Relaxed point defects in Ga5As3Te3 (Cm)

Each is one defect in a periodic cell, named by the atoms that it adds and removes. Nearby atoms may have rearranged, and its site needn't be the most stable one. Unless it was free, the lattice is the bulk crystal's, which may come from another functional.

One Ga vacancy (As18Ga29Te18), relaxed in r2SCAN+rVV10:
65
Lattice="0 12.2414 0 -8.2443 -6.1207 -6.6687 -12.8989 -18.3622 6.5883" pbc="T T T"
Te -11.755 0 -4.396
As -11.757 -8.084 -4.237
As -11.757 -4.157 -4.237
As -8.252 -1.995 -4.193
As -8.252 1.995 -4.193
Te -7.824 -6.121 -3.698
Ga -12.973 -10.077 -3.455
Ga -12.973 -2.165 -3.455
Ga -5.872 -2.207 -3.494
Ga -5.872 2.207 -3.494
Ga -9.451 -8.27 -3.358
Ga -9.451 -3.972 -3.358
Ga -12.888 -6.121 -3.192
Ga -9.348 0 -3.169
As -6.186 -6.121 -1.51
Te -16.591 -16.457 -0.897
Te -16.591 -8.026 -0.897
Te -6.032 -1.924 -0.86
Te -6.032 1.924 -0.86
Te -13.143 -14.139 -0.841
As -16.237 -12.241 -0.815
Te -13.143 -10.344 -0.841
As -12.675 -6.121 -0.779
Te -2.549 4.214 -0.823
Te -2.549 8.027 -0.823
As -19.757 -18.362 -0.734
Te -9.665 -8.094 -0.748
Te -9.665 -4.147 -0.748
As -9.199 0 -0.741
As -2.097 0 -0.694
Ga -14.061 -7.966 -0.071
Ga -7.088 -7.979 -0.141
Ga -14.061 -4.276 -0.071
Ga -7.088 -4.262 -0.141
Ga -3.487 -1.866 -0.059
Ga -3.487 1.866 -0.059
Ga -17.546 -14.127 -0.026
Ga -17.546 -10.356 -0.026
Ga -10.612 -10.433 -0.018
Ga -10.612 -1.809 -0.018
Te -17.553 -18.362 2.22
Te -7.004 0 2.214
Te -14.058 -12.241 2.274
Te -10.561 -6.121 2.286
As -14.11 -16.378 2.409
As -17.685 -14.092 2.409
As -17.685 -10.391 2.409
As -14.11 -8.105 2.409
As -7.044 -8.088 2.355
As -7.044 -4.154 2.355
As -10.616 -10.264 2.456
As -10.616 -1.978 2.456
Ga -15.39 -14.404 3.124
Ga -15.39 -10.079 3.124
Ga -8.255 -10.086 3.158
Ga -8.255 -2.155 3.158
Ga -11.805 -8.263 3.253
Ga -11.805 -3.978 3.253
Ga -8.149 -6.121 3.445
Ga -15.194 -18.362 3.466
Ga -11.704 -12.241 3.525
Te -11.882 -16.45 5.876
Te -11.882 -8.033 5.876
Ga -12.904 -14.104 6.582
Ga -12.904 -10.379 6.582
